Relaxed crystal structures

GdLu7Mo12O48 (P1), relaxed in r2SCAN:
{"group": "P1", "cell": {"a": 13.799, "b": 9.905, "c": 10.01, "alpha": 90.04, "beta": 90.08, "gamma": 90.16}, "sites": [["Gd", "1a", 0.1214, 0.2504, 0.0343], ["Lu", "1a", 0.3839, 0.2502, 0.5319], ["Lu", "1a", 0.8811, 0.2512, 0.4658], ["Lu", "1a", 0.6203, 0.2508, 0.9658], ["Lu", "1a", 0.8805, 0.7521, 0.9656], ["Lu", "1a", 0.6172, 0.7494, 0.4676], ["Lu", "1a", 0.1164, 0.7535, 0.5335], ["Lu", "1a", 0.3836, 0.7482, 0.0332], ["Mo", "1a", -0.0027, 0.9733, 0.2513], ["Mo", "1a", 0.5002, 0.525, 0.7502], ["Mo", "1a", -0.0051, 0.0256, 0.7474], ["Mo", "1a", 0.5013, 0.4733, 0.2492], ["Mo", "1a", 0.1451, 0.3926, 0.391], ["Mo", "1a", 0.3613, 0.1012, 0.8781], ["Mo", "1a", 0.8551, 0.3982, 0.1187], ["Mo", "1a", 0.6448, 0.1073, 0.6162], ["Mo", "1a", 0.855, 0.6071, 0.6184], ["Mo", "1a", 0.6441, 0.8949, 0.1177], ["Mo", "1a", 0.1439, 0.6153, 0.8851], ["Mo", "1a", 0.3565, 0.8939, 0.3823], ["O", "1a", 0.0316, 0.3207, 0.4297], ["O", "1a", 0.474, 0.1715, 0.9225], ["O", "1a", 0.9672, 0.3269, 0.0755], ["O", "1a", 0.5332, 0.1811, 0.5726], ["O", "1a", 0.9682, 0.6771, 0.5762], ["O", "1a", 0.5315, 0.825, 0.0716], ["O", "1a", 0.0312, 0.6848, 0.9305], ["O", "1a", 0.4666, 0.8184, 0.4308], ["O", "1a", 0.0559, 0.1218, 0.8694], ["O", "1a", 0.4394, 0.372, 0.3662], ["O", "1a", 0.9351, 0.1341, 0.6353], ["O", "1a", 0.5614, 0.3696, 0.1326], ["O", "1a", 0.9363, 0.8798, 0.1271], ["O", "1a", 0.5609, 0.6274, 0.6331], ["O", "1a", 0.0534, 0.8625, 0.365], ["O", "1a", 0.439, 0.6271, 0.867], ["O", "1a", 0.0869, 0.0758, 0.1772], ["O", "1a", 0.4154, 0.4206, 0.6676], ["O", "1a", 0.9138, 0.0778, 0.3353], ["O", "1a", 0.585, 0.4222, 0.8336], ["O", "1a", 0.9094, 0.9184, 0.8246], ["O", "1a", 0.5861, 0.5774, 0.3323], ["O", "1a", 0.0805, 0.9274, 0.6605], ["O", "1a", 0.4171, 0.5767, 0.1655], ["O", "1a", 0.1402, 0.4388, 0.9061], ["O", "1a", 0.3638, 0.0699, 0.4076], ["O", "1a", 0.8575, 0.4318, 0.5877], ["O", "1a", 0.6426, 0.0707, 0.0897], ["O", "1a", 0.86, 0.5742, 0.0926], ["O", "1a", 0.638, 0.9313, 0.5898], ["O", "1a", 0.1415, 0.5677, 0.4215], ["O", "1a", 0.3628, 0.9257, 0.9062], ["O", "1a", 0.1704, 0.3658, 0.2206], ["O", "1a", 0.3384, 0.133, 0.7077], ["O", "1a", 0.8324, 0.364, 0.2888], ["O", "1a", 0.6691, 0.1411, 0.7861], ["O", "1a", 0.8332, 0.6354, 0.7898], ["O", "1a", 0.6643, 0.862, 0.2887], ["O", "1a", 0.1674, 0.6527, 0.7161], ["O", "1a", 0.3366, 0.8609, 0.2114], ["O", "1a", 0.2366, 0.3178, 0.4895], ["O", "1a", 0.2703, 0.1759, 0.9768], ["O", "1a", 0.7636, 0.3262, 0.0179], ["O", "1a", 0.7367, 0.1769, 0.5151], ["O", "1a", 0.7629, 0.6822, 0.521], ["O", "1a", 0.7358, 0.8207, 0.0198], ["O", "1a", 0.2363, 0.6836, 0.9871], ["O", "1a", 0.2602, 0.827, 0.4777]]}

EuLu6ZrMo12O48 (P1), relaxed in r2SCAN:
{"group": "P1", "cell": {"a": 13.793, "b": 9.88, "c": 9.997, "alpha": 90.08, "beta": 90.36, "gamma": 90.5}, "sites": [["Eu", "1a", 0.1239, 0.2519, 0.0306], ["Lu", "1a", 0.3836, 0.2498, 0.5304], ["Zr", "1a", 0.8815, 0.2528, 0.4667], ["Lu", "1a", 0.6218, 0.2497, 0.9646], ["Lu", "1a", 0.8785, 0.7531, 0.9674], ["Lu", "1a", 0.6166, 0.7499, 0.4669], ["Lu", "1a", 0.1145, 0.7587, 0.5335], ["Lu", "1a", 0.3817, 0.7461, 0.0323], ["Mo", "1a", 0.9912, 0.9753, 0.2545], ["Mo", "1a", 0.5006, 0.5249, 0.7501], ["Mo", "1a", 0.9834, 0.0261, 0.7427], ["Mo", "1a", 0.5031, 0.4715, 0.2484], ["Mo", "1a", 0.1415, 0.3914, 0.4004], ["Mo", "1a", 0.3653, 0.0953, 0.872], ["Mo", "1a", 0.8545, 0.4016, 0.1257], ["Mo", "1a", 0.6483, 0.1134, 0.6108], ["Mo", "1a", 0.8541, 0.603, 0.6216], ["Mo", "1a", 0.644, 0.8935, 0.1166], ["Mo", "1a", 0.1403, 0.6236, 0.8863], ["Mo", "1a", 0.3565, 0.8942, 0.3814], ["O", "1a", 0.0246, 0.3185, 0.4394], ["O", "1a", 0.4818, 0.1579, 0.9148], ["O", "1a", 0.9636, 0.3306, 0.0794], ["O", "1a", 0.537, 0.1872, 0.5695], ["O", "1a", 0.9672, 0.6731, 0.5814], ["O", "1a", 0.5283, 0.8311, 0.0736], ["O", "1a", 0.03, 0.6983, 0.9369], ["O", "1a", 0.4653, 0.8157, 0.4324], ["O", "1a", 0.045, 0.1108, 0.8699], ["O", "1a", 0.4395, 0.3726, 0.3657], ["O", "1a", 0.9229, 0.1462, 0.6366], ["O", "1a", 0.5612, 0.3652, 0.1323], ["O", "1a", 0.9252, 0.8938, 0.1251], ["O", "1a", 0.5617, 0.6282, 0.6334], ["O", "1a", 0.0432, 0.8535, 0.3607], ["O", "1a", 0.4402, 0.6268, 0.8671], ["O", "1a", 0.0839, 0.0722, 0.186], ["O", "1a", 0.4153, 0.4202, 0.667], ["O", "1a", 0.9127, 0.0855, 0.348], ["O", "1a", 0.5853, 0.4218, 0.8336], ["O", "1a", 0.8986, 0.9121, 0.8134], ["O", "1a", 0.5891, 0.5757, 0.3321], ["O", "1a", 0.0685, 0.9365, 0.6473], ["O", "1a", 0.4201, 0.5757, 0.1642], ["O", "1a", 0.1284, 0.4477, 0.8906], ["O", "1a", 0.368, 0.0708, 0.4022], ["O", "1a", 0.8552, 0.4264, 0.5823], ["O", "1a", 0.6495, 0.0694, 0.0867], ["O", "1a", 0.8613, 0.5785, 0.1015], ["O", "1a", 0.6399, 0.9373, 0.5849], ["O", "1a", 0.14, 0.5662, 0.4344], ["O", "1a", 0.358, 0.9195, 0.9038], ["O", "1a", 0.1655, 0.371, 0.2314], ["O", "1a", 0.3425, 0.1253, 0.7002], ["O", "1a", 0.8347, 0.3606, 0.2993], ["O", "1a", 0.6755, 0.1478, 0.7796], ["O", "1a", 0.8341, 0.6245, 0.7939], ["O", "1a", 0.6654, 0.8608, 0.2882], ["O", "1a", 0.1668, 0.6744, 0.7209], ["O", "1a", 0.3358, 0.8585, 0.2112], ["O", "1a", 0.2347, 0.3135, 0.4939], ["O", "1a", 0.2798, 0.1795, 0.9686], ["O", "1a", 0.7624, 0.3317, 0.0232], ["O", "1a", 0.7406, 0.1836, 0.5058], ["O", "1a", 0.7624, 0.6832, 0.5278], ["O", "1a", 0.7305, 0.8116, 0.0167], ["O", "1a", 0.2357, 0.6739, 0.9953], ["O", "1a", 0.2573, 0.8336, 0.4756]]}

EuLu6ZrMo12O48 (P1), relaxed in PBE0:
{"group": "P1", "cell": {"a": 13.957, "b": 9.916, "c": 10.017, "alpha": 90.13, "beta": 90.24, "gamma": 90.44}, "sites": [["Eu", "1a", 0.125, 0.2551, 0.0288], ["Lu", "1a", 0.3849, 0.249, 0.5281], ["Zr", "1a", 0.8831, 0.2525, 0.469], ["Lu", "1a", 0.6208, 0.2497, 0.966], ["Lu", "1a", 0.8795, 0.7525, 0.969], ["Lu", "1a", 0.6148, 0.7499, 0.4684], ["Lu", "1a", 0.1127, 0.7593, 0.5315], ["Lu", "1a", 0.3836, 0.7462, 0.0298], ["Mo", "1a", 0.9884, 0.9739, 0.256], ["Mo", "1a", 0.5015, 0.5258, 0.7499], ["Mo", "1a", 0.9833, 0.0284, 0.7403], ["Mo", "1a", 0.5015, 0.4699, 0.2479], ["Mo", "1a", 0.1401, 0.387, 0.4106], ["Mo", "1a", 0.3682, 0.0973, 0.8748], ["Mo", "1a", 0.8545, 0.3986, 0.1231], ["Mo", "1a", 0.6485, 0.1173, 0.6043], ["Mo", "1a", 0.8541, 0.6051, 0.6162], ["Mo", "1a", 0.6431, 0.8897, 0.1121], ["Mo", "1a", 0.14, 0.6327, 0.8913], ["Mo", "1a", 0.357, 0.8898, 0.3856], ["O", "1a", 0.0268, 0.3121, 0.453], ["O", "1a", 0.4802, 0.1624, 0.9236], ["O", "1a", 0.9594, 0.3327, 0.0665], ["O", "1a", 0.54, 0.1874, 0.5565], ["O", "1a", 0.9626, 0.677, 0.57], ["O", "1a", 0.5322, 0.8249, 0.0624], ["O", "1a", 0.031, 0.6985, 0.9498], ["O", "1a", 0.4629, 0.8152, 0.4434], ["O", "1a", 0.0487, 0.115, 0.858], ["O", "1a", 0.435, 0.3695, 0.3577], ["O", "1a", 0.9181, 0.1455, 0.6396], ["O", "1a", 0.5636, 0.3664, 0.1365], ["O", "1a", 0.9204, 0.8908, 0.1332], ["O", "1a", 0.5645, 0.6316, 0.6407], ["O", "1a", 0.0448, 0.8547, 0.3571], ["O", "1a", 0.436, 0.6234, 0.8621], ["O", "1a", 0.0756, 0.0695, 0.1813], ["O", "1a", 0.4227, 0.4219, 0.6594], ["O", "1a", 0.9142, 0.0839, 0.3536], ["O", "1a", 0.5822, 0.4244, 0.8377], ["O", "1a", 0.905, 0.9156, 0.8202], ["O", "1a", 0.5817, 0.573, 0.3384], ["O", "1a", 0.063, 0.9397, 0.6394], ["O", "1a", 0.423, 0.5729, 0.1592], ["O", "1a", 0.134, 0.4591, 0.8933], ["O", "1a", 0.3652, 0.0646, 0.4075], ["O", "1a", 0.8569, 0.4296, 0.5784], ["O", "1a", 0.6468, 0.0639, 0.0828], ["O", "1a", 0.8573, 0.5735, 0.0981], ["O", "1a", 0.6428, 0.9431, 0.5779], ["O", "1a", 0.1377, 0.5595, 0.4461], ["O", "1a", 0.3632, 0.9229, 0.9045], ["O", "1a", 0.1588, 0.3689, 0.2427], ["O", "1a", 0.3501, 0.1295, 0.7039], ["O", "1a", 0.8443, 0.357, 0.2971], ["O", "1a", 0.6681, 0.1518, 0.7731], ["O", "1a", 0.8396, 0.6291, 0.7877], ["O", "1a", 0.6583, 0.8559, 0.2831], ["O", "1a", 0.1584, 0.6864, 0.7263], ["O", "1a", 0.3447, 0.8547, 0.2156], ["O", "1a", 0.2353, 0.3112, 0.4967], ["O", "1a", 0.2812, 0.1765, 0.9673], ["O", "1a", 0.7609, 0.3264, 0.0298], ["O", "1a", 0.7424, 0.1891, 0.5066], ["O", "1a", 0.7604, 0.681, 0.528], ["O", "1a", 0.7323, 0.8116, 0.0177], ["O", "1a", 0.2358, 0.686, 0.9938], ["O", "1a", 0.2565, 0.8271, 0.4712]]}

Lu7CmMo12O48 (P1), relaxed in r2SCAN:
{"group": "P1", "cell": {"a": 13.822, "b": 9.912, "c": 10.016, "alpha": 90.07, "beta": 90.15, "gamma": 90.31}, "sites": [["Cm", "1a", 0.1232, 0.2515, 0.034], ["Lu", "1a", 0.3849, 0.2496, 0.531], ["Lu", "1a", 0.8811, 0.2519, 0.4662], ["Lu", "1a", 0.6213, 0.2508, 0.9656], ["Lu", "1a", 0.8799, 0.7531, 0.9657], ["Lu", "1a", 0.6168, 0.7497, 0.4684], ["Lu", "1a", 0.1155, 0.7553, 0.5332], ["Lu", "1a", 0.3842, 0.7474, 0.0332], ["Mo", "1a", 0.9967, 0.9732, 0.2521], ["Mo", "1a", 0.4999, 0.5244, 0.7504], ["Mo", "1a", 0.9921, 0.0255, 0.7464], ["Mo", "1a", 0.5022, 0.4728, 0.249], ["Mo", "1a", 0.1457, 0.3921, 0.3948], ["Mo", "1a", 0.3636, 0.0987, 0.8757], ["Mo", "1a", 0.8551, 0.4002, 0.1189], ["Mo", "1a", 0.6452, 0.1081, 0.6158], ["Mo", "1a", 0.8545, 0.6079, 0.6193], ["Mo", "1a", 0.6441, 0.8953, 0.1181], ["Mo", "1a", 0.1434, 0.6197, 0.8861], ["Mo", "1a", 0.3567, 0.8935, 0.3823], ["O", "1a", 0.032, 0.3196, 0.4314], ["O", "1a", 0.4768, 0.1673, 0.92], ["O", "1a", 0.9667, 0.3292, 0.0745], ["O", "1a", 0.5343, 0.1832, 0.5726], ["O", "1a", 0.9679, 0.6774, 0.5778], ["O", "1a", 0.5315, 0.8266, 0.0709], ["O", "1a", 0.0313, 0.689, 0.9329], ["O", "1a", 0.4655, 0.8165, 0.4326], ["O", "1a", 0.0542, 0.1155, 0.8721], ["O", "1a", 0.4396, 0.372, 0.3656], ["O", "1a", 0.9326, 0.1394, 0.6398], ["O", "1a", 0.562, 0.3686, 0.1329], ["O", "1a", 0.935, 0.8857, 0.124], ["O", "1a", 0.561, 0.6266, 0.6334], ["O", "1a", 0.0513, 0.8569, 0.3614], ["O", "1a", 0.4386, 0.6266, 0.8666], ["O", "1a", 0.0874, 0.0767, 0.1825], ["O", "1a", 0.4153, 0.4197, 0.6676], ["O", "1a", 0.9146, 0.0761, 0.3397], ["O", "1a", 0.5842, 0.4221, 0.8346], ["O", "1a", 0.9067, 0.9156, 0.8197], ["O", "1a", 0.5867, 0.5771, 0.3326], ["O", "1a", 0.0769, 0.9315, 0.6544], ["O", "1a", 0.4186, 0.5759, 0.1645], ["O", "1a", 0.1384, 0.4428, 0.9021], ["O", "1a", 0.3658, 0.0695, 0.4062], ["O", "1a", 0.8561, 0.4333, 0.586], ["O", "1a", 0.6442, 0.071, 0.0897], ["O", "1a", 0.8605, 0.5764, 0.0945], ["O", "1a", 0.6367, 0.9322, 0.5901], ["O", "1a", 0.1423, 0.5664, 0.428], ["O", "1a", 0.3626, 0.9235, 0.9053], ["O", "1a", 0.1714, 0.3688, 0.2242], ["O", "1a", 0.3408, 0.1296, 0.7052], ["O", "1a", 0.8331, 0.3638, 0.2886], ["O", "1a", 0.6707, 0.1428, 0.7853], ["O", "1a", 0.8334, 0.6333, 0.7912], ["O", "1a", 0.663, 0.8625, 0.2894], ["O", "1a", 0.1674, 0.6614, 0.7185], ["O", "1a", 0.3376, 0.8599, 0.2114], ["O", "1a", 0.237, 0.3156, 0.4919], ["O", "1a", 0.2739, 0.1765, 0.9738], ["O", "1a", 0.7635, 0.329, 0.0176], ["O", "1a", 0.7369, 0.176, 0.5136], ["O", "1a", 0.7625, 0.6846, 0.5234], ["O", "1a", 0.7355, 0.82, 0.0212], ["O", "1a", 0.2363, 0.6836, 0.99], ["O", "1a", 0.2589, 0.8293, 0.4763]]}

GdLu6AlMo12O48 (P1), relaxed in r2SCAN:
{"group": "P1", "cell": {"a": 13.542, "b": 9.754, "c": 9.884, "alpha": 90.28, "beta": 90.14, "gamma": 90.19}, "sites": [["Gd", "1a", 0.1189, 0.2438, 0.032], ["Lu", "1a", 0.3876, 0.253, 0.5348], ["Al", "1a", 0.8863, 0.25, 0.4701], ["Lu", "1a", 0.6306, 0.252, 0.9607], ["Lu", "1a", 0.873, 0.7482, 0.9664], ["Lu", "1a", 0.6246, 0.7507, 0.4635], ["Lu", "1a", 0.1106, 0.7515, 0.5291], ["Lu", "1a", 0.3802, 0.7498, 0.038], ["Mo", "1a", 0.9792, 0.9799, 0.2559], ["Mo", "1a", 0.5062, 0.5289, 0.7533], ["Mo", "1a", 0.9807, 0.0283, 0.7376], ["Mo", "1a", 0.5026, 0.4739, 0.2464], ["Mo", "1a", 0.137, 0.3795, 0.4012], ["Mo", "1a", 0.3648, 0.1005, 0.8774], ["Mo", "1a", 0.8596, 0.4068, 0.1493], ["Mo", "1a", 0.6619, 0.1202, 0.6027], ["Mo", "1a", 0.856, 0.5771, 0.6258], ["Mo", "1a", 0.6463, 0.8929, 0.1153], ["Mo", "1a", 0.1392, 0.6138, 0.884], ["Mo", "1a", 0.3551, 0.8939, 0.3836], ["O", "1a", 0.0223, 0.304, 0.4451], ["O", "1a", 0.4837, 0.1631, 0.9165], ["O", "1a", 0.9707, 0.3382, 0.0906], ["O", "1a", 0.5449, 0.1898, 0.5654], ["O", "1a", 0.9676, 0.6591, 0.5862], ["O", "1a", 0.5227, 0.8438, 0.0917], ["O", "1a", 0.0277, 0.6922, 0.9335], ["O", "1a", 0.4698, 0.8179, 0.4229], ["O", "1a", 0.0407, 0.1274, 0.863], ["O", "1a", 0.4428, 0.3746, 0.3699], ["O", "1a", 0.9229, 0.1358, 0.6181], ["O", "1a", 0.555, 0.3669, 0.1221], ["O", "1a", 0.9064, 0.8947, 0.1326], ["O", "1a", 0.5584, 0.6358, 0.6298], ["O", "1a", 0.0338, 0.8593, 0.3653], ["O", "1a", 0.4496, 0.6302, 0.8787], ["O", "1a", 0.0748, 0.0664, 0.1717], ["O", "1a", 0.4165, 0.4206, 0.679], ["O", "1a", 0.908, 0.1002, 0.348], ["O", "1a", 0.599, 0.427, 0.8271], ["O", "1a", 0.8956, 0.9161, 0.816], ["O", "1a", 0.5943, 0.578, 0.322], ["O", "1a", 0.0708, 0.9291, 0.6553], ["O", "1a", 0.4129, 0.5797, 0.1722], ["O", "1a", 0.1305, 0.4345, 0.9007], ["O", "1a", 0.3639, 0.0723, 0.4086], ["O", "1a", 0.8667, 0.4, 0.5898], ["O", "1a", 0.6583, 0.0693, 0.0817], ["O", "1a", 0.8618, 0.5857, 0.1219], ["O", "1a", 0.6562, 0.941, 0.5756], ["O", "1a", 0.1314, 0.5592, 0.4189], ["O", "1a", 0.3586, 0.9228, 0.9042], ["O", "1a", 0.1662, 0.3439, 0.2314], ["O", "1a", 0.3398, 0.129, 0.7054], ["O", "1a", 0.8483, 0.3645, 0.3229], ["O", "1a", 0.6884, 0.1534, 0.7749], ["O", "1a", 0.8342, 0.6045, 0.8003], ["O", "1a", 0.68, 0.8589, 0.2844], ["O", "1a", 0.1661, 0.6549, 0.715], ["O", "1a", 0.3249, 0.864, 0.2129], ["O", "1a", 0.2336, 0.3161, 0.5032], ["O", "1a", 0.275, 0.183, 0.978], ["O", "1a", 0.7638, 0.3343, 0.0512], ["O", "1a", 0.7534, 0.194, 0.4984], ["O", "1a", 0.7613, 0.6526, 0.5288], ["O", "1a", 0.7192, 0.7981, 0.0007], ["O", "1a", 0.2343, 0.6741, 0.9906], ["O", "1a", 0.2591, 0.8256, 0.484]]}

GdLu7Mo11O44(SO4) (P1), relaxed in r2SCAN:
{"group": "P1", "cell": {"a": 13.621, "b": 9.826, "c": 9.949, "alpha": 89.56, "beta": 89.48, "gamma": 89.21}, "sites": [["Gd", "1a", 0.1321, 0.2403, 0.0311], ["Lu", "1a", 0.3794, 0.2566, 0.552], ["Lu", "1a", 0.8807, 0.2448, 0.4611], ["Lu", "1a", 0.609, 0.2532, 0.9728], ["Lu", "1a", 0.8808, 0.7486, 0.9601], ["Lu", "1a", 0.6181, 0.7496, 0.4653], ["Lu", "1a", 0.1213, 0.7403, 0.5301], ["Lu", "1a", 0.3807, 0.7737, 0.0333], ["Mo", "1a", 0.9983, 0.964, 0.2466], ["Mo", "1a", 0.4963, 0.5357, 0.7559], ["Mo", "1a", 1.0053, 0.0212, 0.7442], ["Mo", "1a", 0.4856, 0.4825, 0.2548], ["Mo", "1a", 0.1475, 0.3843, 0.3905], ["S", "1a", 0.3679, 0.1103, 0.8846], ["Mo", "1a", 0.8548, 0.3876, 0.111], ["Mo", "1a", 0.6413, 0.1045, 0.6218], ["Mo", "1a", 0.8558, 0.5995, 0.6142], ["Mo", "1a", 0.6455, 0.897, 0.1199], ["Mo", "1a", 0.1511, 0.6152, 0.8812], ["Mo", "1a", 0.3551, 0.9055, 0.3828], ["O", "1a", 0.0285, 0.3238, 0.4211], ["O", "1a", 0.4595, 0.1761, 0.9255], ["O", "1a", 0.9702, 0.3157, 0.0678], ["O", "1a", 0.532, 0.1856, 0.5694], ["O", "1a", 0.9723, 0.6635, 0.5724], ["O", "1a", 0.5331, 0.8219, 0.0807], ["O", "1a", 0.0309, 0.6742, 0.9144], ["O", "1a", 0.4714, 0.8349, 0.4186], ["O", "1a", 0.067, 0.1284, 0.8555], ["O", "1a", 0.4222, 0.3851, 0.3773], ["O", "1a", 0.9471, 0.12, 0.6191], ["O", "1a", 0.5436, 0.3734, 0.1372], ["O", "1a", 0.9389, 0.858, 0.1319], ["O", "1a", 0.5594, 0.6305, 0.6326], ["O", "1a", 0.0553, 0.8641, 0.3718], ["O", "1a", 0.4367, 0.6469, 0.8693], ["O", "1a", 0.0891, 0.0589, 0.1624], ["O", "1a", 0.4085, 0.4326, 0.6789], ["O", "1a", 0.9119, 0.0766, 0.3206], ["O", "1a", 0.5809, 0.43, 0.8417], ["O", "1a", 0.9165, 0.925, 0.8316], ["O", "1a", 0.5761, 0.5791, 0.3343], ["O", "1a", 0.0911, 0.9088, 0.6694], ["O", "1a", 0.4041, 0.5955, 0.1712], ["O", "1a", 0.1602, 0.4422, 0.9276], ["O", "1a", 0.3529, 0.0787, 0.427], ["O", "1a", 0.8564, 0.4218, 0.591], ["O", "1a", 0.6342, 0.0749, 0.1], ["O", "1a", 0.8573, 0.5644, 0.0802], ["O", "1a", 0.6347, 0.9276, 0.5953], ["O", "1a", 0.1464, 0.5634, 0.4024], ["O", "1a", 0.3762, 0.9618, 0.9068], ["O", "1a", 0.1839, 0.3364, 0.227], ["O", "1a", 0.35, 0.1374, 0.7406], ["O", "1a", 0.8315, 0.3602, 0.2837], ["O", "1a", 0.659, 0.1386, 0.7937], ["O", "1a", 0.8296, 0.6374, 0.7837], ["O", "1a", 0.6749, 0.8584, 0.2882], ["O", "1a", 0.1761, 0.6302, 0.7077], ["O", "1a", 0.3321, 0.8896, 0.2093], ["O", "1a", 0.2276, 0.3143, 0.512], ["O", "1a", 0.2853, 0.1652, 0.9655], ["O", "1a", 0.759, 0.3156, 0.0172], ["O", "1a", 0.7387, 0.17, 0.5245], ["O", "1a", 0.7657, 0.6758, 0.5106], ["O", "1a", 0.737, 0.8321, 0.0108], ["O", "1a", 0.2345, 0.7117, 0.9749], ["O", "1a", 0.2651, 0.818, 0.4763]]}

GdLu7Mo12O48 (P1), relaxed in r2SCAN:
{"group": "P1", "cell": {"a": 7.436, "b": 11.203, "c": 11.231, "alpha": 89.94, "beta": 109.1, "gamma": 89.98}, "sites": [["Gd", "1a", 0.3323, 0.377, 0.4085], ["Lu", "1a", 0.6655, 0.3765, 0.0901], ["Lu", "1a", 0.6684, 0.623, 0.5921], ["Lu", "1a", 0.3338, 0.6236, 0.9115], ["Lu", "1a", 0.834, 0.8759, 0.4118], ["Lu", "1a", 0.1668, 0.8766, 0.0913], ["Lu", "1a", 0.1673, 0.1216, 0.5919], ["Lu", "1a", 0.8329, 0.1216, 0.9112], ["Mo", "1a", -0.0029, 0.125, 0.2498], ["Mo", "1a", 0.001, 0.871, 0.7519], ["Mo", "1a", 0.5029, 0.6319, 0.2501], ["Mo", "1a", 0.4988, 0.372, 0.7516], ["Mo", "1a", 0.1463, 0.3877, 0.0542], ["Mo", "1a", 0.8511, 0.3878, 0.4399], ["Mo", "1a", 0.851, 0.6115, 0.943], ["Mo", "1a", 0.1505, 0.6149, 0.566], ["Mo", "1a", 0.6492, 0.8872, 0.0616], ["Mo", "1a", 0.3517, 0.8874, 0.4417], ["Mo", "1a", 0.3506, 0.1104, 0.9419], ["Mo", "1a", 0.6517, 0.1096, 0.5621], ["O", "1a", 0.1721, 0.0365, 0.2214], ["O", "1a", 0.8249, 0.035, 0.2797], ["O", "1a", 0.8284, 0.9607, 0.7817], ["O", "1a", 0.1733, 0.9612, 0.7222], ["O", "1a", 0.6699, 0.5395, 0.2176], ["O", "1a", 0.3286, 0.5421, 0.277], ["O", "1a", 0.3267, 0.4638, 0.7796], ["O", "1a", 0.6711, 0.46, 0.7194], ["O", "1a", 0.1246, 0.2039, 0.3925], ["O", "1a", 0.8686, 0.2052, 0.1077], ["O", "1a", 0.87, 0.7925, 0.6093], ["O", "1a", 0.1291, 0.793, 0.8954], ["O", "1a", 0.6333, 0.7071, 0.3954], ["O", "1a", 0.3703, 0.7088, 0.1064], ["O", "1a", 0.3706, 0.2896, 0.6116], ["O", "1a", 0.6288, 0.2931, 0.8941], ["O", "1a", 0.2306, 0.312, 0.2], ["O", "1a", 0.7608, 0.3135, 0.2932], ["O", "1a", 0.7654, 0.6846, 0.7951], ["O", "1a", 0.238, 0.6922, 0.7111], ["O", "1a", 0.7325, 0.8113, 0.2083], ["O", "1a", 0.268, 0.8128, 0.2947], ["O", "1a", 0.2633, 0.1846, 0.795], ["O", "1a", 0.7379, 0.184, 0.7086], ["O", "1a", 0.366, 0.4516, 0.0397], ["O", "1a", 0.639, 0.4578, 0.4586], ["O", "1a", 0.6321, 0.5464, 0.9574], ["O", "1a", 0.365, 0.548, 0.5471], ["O", "1a", 0.8667, 0.953, 0.0457], ["O", "1a", 0.134, 0.953, 0.4577], ["O", "1a", 0.1328, 0.0457, 0.9595], ["O", "1a", 0.8689, 0.0444, 0.545], ["O", "1a", 0.047, 0.2805, 0.9403], ["O", "1a", 0.9523, 0.2818, 0.5557], ["O", "1a", 0.9478, 0.7187, 0.0575], ["O", "1a", 0.0519, 0.7199, 0.4486], ["O", "1a", 0.5531, 0.7811, 0.9459], ["O", "1a", 0.4492, 0.7805, 0.5568], ["O", "1a", 0.4479, 0.218, 0.0559], ["O", "1a", 0.5597, 0.2175, 0.4474], ["O", "1a", 0.0484, 0.4654, 0.4136], ["O", "1a", 0.9402, 0.4602, 0.0812], ["O", "1a", 0.95, 0.5399, 0.5922], ["O", "1a", 0.0582, 0.5395, 0.9177], ["O", "1a", 0.5584, 0.9605, 0.4183], ["O", "1a", 0.4427, 0.9605, 0.0849], ["O", "1a", 0.4432, 0.0381, 0.5849], ["O", "1a", 0.5572, 0.0379, 0.9176]]}
